Relaxed structures: CsAuCdSe2

Biaxial strain was applied to CsAuCdSe2 in the (001) plane. Positive strain is tensile. Indices refer to the conventional cell of the ordered crystal (Cmme). The atoms and the rest of the lattice relaxed, so that the only stress is the imposed one.

CsAuCdSe2 (Cmme), relaxed in PBEsol (our DFT code):
{"group": "Cmme", "cell": {"a": 6.63, "b": 14.031, "c": 6.42}, "sites": [["Au", "4d", 0, 0, 0.5], ["Cd", "4a", 0.25, 0, 0], ["Cs", "4g", 0, 0.25, 0.7305], ["Se", "8m", 0, 0.1136, 0.2157]]}

CsAuCdSe2 (Cmme), relaxed in WC (GPAW):
{"group": "Cmme", "cell": {"a": 6.611, "b": 14.004, "c": 6.456}, "sites": [["Au", "4d", 0, 0, 0.5], ["Cd", "4a", 0.25, 0, 0], ["Cs", "4g", 0, 0.25, 0.2699], ["Se", "8m", 0, 0.1141, 0.7855]]}

CsAuCdSe2 (Cmme), -1.5% biaxial strain in the (001) plane, relaxed in r2SCAN (our DFT code):
{"group": "Cmme", "cell": {"a": 6.677, "b": 14.193, "c": 6.542}, "sites": [["Au", "4d", 0, 0, 0.5], ["Cd", "4a", 0.25, 0, 0], ["Cs", "4g", 0, 0.25, 0.2716], ["Se", "8m", 0, 0.1113, 0.7839]]}

CsAuCdSe2 (Cmme), -1.5% biaxial strain in the (001) plane, relaxed in PBEsol (our DFT code):
{"group": "Cmme", "cell": {"a": 6.53, "b": 13.821, "c": 6.528}, "sites": [["Au", "4d", 0, 0, 0.5], ["Cd", "4a", 0.25, 0, 0], ["Cs", "4g", 0, 0.25, 0.7315], ["Se", "8m", 0, 0.1141, 0.2177]]}

CsAuCdSe2 (Cmme), -0.75% biaxial strain in the (001) plane, relaxed in r2SCAN (our DFT code):
{"group": "Cmme", "cell": {"a": 6.728, "b": 14.301, "c": 6.49}, "sites": [["Au", "4d", 0, 0, 0.5], ["Cd", "4a", 0.25, 0, 0], ["Cs", "4g", 0, 0.25, 0.272], ["Se", "8m", 0, 0.111, 0.7849]]}

CsAuCdSe2 (Cmme), -0.75% biaxial strain in the (001) plane, relaxed in PBEsol (our DFT code):
{"group": "Cmme", "cell": {"a": 6.58, "b": 13.926, "c": 6.474}, "sites": [["Au", "4d", 0, 0, 0.5], ["Cd", "4a", 0.25, 0, 0], ["Cs", "4g", 0, 0.25, 0.7311], ["Se", "8m", 0, 0.1138, 0.2168]]}

CsAuCdSe2 (Cmme), +0.75% biaxial strain in the (001) plane, relaxed in r2SCAN (our DFT code):
{"group": "Cmme", "cell": {"a": 6.83, "b": 14.517, "c": 6.389}, "sites": [["Au", "4d", 0, 0, 0.5], ["Cd", "4a", 0.25, 0, 0], ["Cs", "4g", 0, 0.25, 0.2731], ["Se", "8m", 0, 0.1103, 0.787]]}

CsAuCdSe2 (Cmme), +0.75% biaxial strain in the (001) plane, relaxed in PBEsol (our DFT code):
{"group": "Cmme", "cell": {"a": 6.679, "b": 14.136, "c": 6.369}, "sites": [["Au", "4d", 0, 0, 0.5], ["Cd", "4a", 0.25, 0, 0], ["Cs", "4g", 0, 0.25, 0.7299], ["Se", "8m", 0, 0.1132, 0.2147]]}

CsAuCdSe2 (Cmme), +1.5% biaxial strain in the (001) plane, relaxed in r2SCAN (our DFT code):
{"group": "Cmme", "cell": {"a": 6.881, "b": 14.625, "c": 6.34}, "sites": [["Au", "4d", 0, 0, 0.5], ["Cd", "4a", 0.25, 0, 0], ["Cs", "4g", 0, 0.25, 0.2739], ["Se", "8m", 0, 0.11, 0.7881]]}

CsAuCdSe2 (Cmme), +1.5% biaxial strain in the (001) plane, relaxed in PBEsol (our DFT code):
{"group": "Cmme", "cell": {"a": 6.729, "b": 14.241, "c": 6.318}, "sites": [["Au", "4d", 0, 0, 0.5], ["Cd", "4a", 0.25, 0, 0], ["Cs", "4g", 0, 0.25, 0.2709], ["Se", "8m", 0, 0.1129, 0.7864]]}

CsAuCdSe2 (Cmme), +1.5% biaxial strain in the (001) plane, relaxed in WC (GPAW):
{"group": "Cmme", "cell": {"a": 6.711, "b": 14.217, "c": 6.353}, "sites": [["Au", "4d", 0, 0, 0.5], ["Cd", "4a", 0.25, 0, 0], ["Cs", "4g", 0, 0.25, 0.7287], ["Se", "8m", 0, 0.1134, 0.2123]]}

CsAuCdSe2 (Cmme), +1.5% biaxial strain in the (001) plane, other dimensions held, relaxed in r2SCAN (our DFT code):
{"group": "Cmme", "cell": {"a": 6.881, "b": 14.625, "c": 6.44}, "sites": [["Au", "4d", 0, 0, 0.5], ["Cd", "4a", 0.25, 0, 0], ["Cs", "4g", 0, 0.25, 0.2721], ["Se", "8m", 0, 0.1085, 0.7872]]}

CsAuCdSe2 (Cmme), +1.5% biaxial strain in the (001) plane, other dimensions held, relaxed in PBEsol (our DFT code):
{"group": "Cmme", "cell": {"a": 6.729, "b": 14.241, "c": 6.42}, "sites": [["Au", "4d", 0, 0, 0.5], ["Cd", "4a", 0.25, 0, 0], ["Cs", "4g", 0, 0.25, 0.269], ["Se", "8m", 0, 0.1113, 0.7855]]}
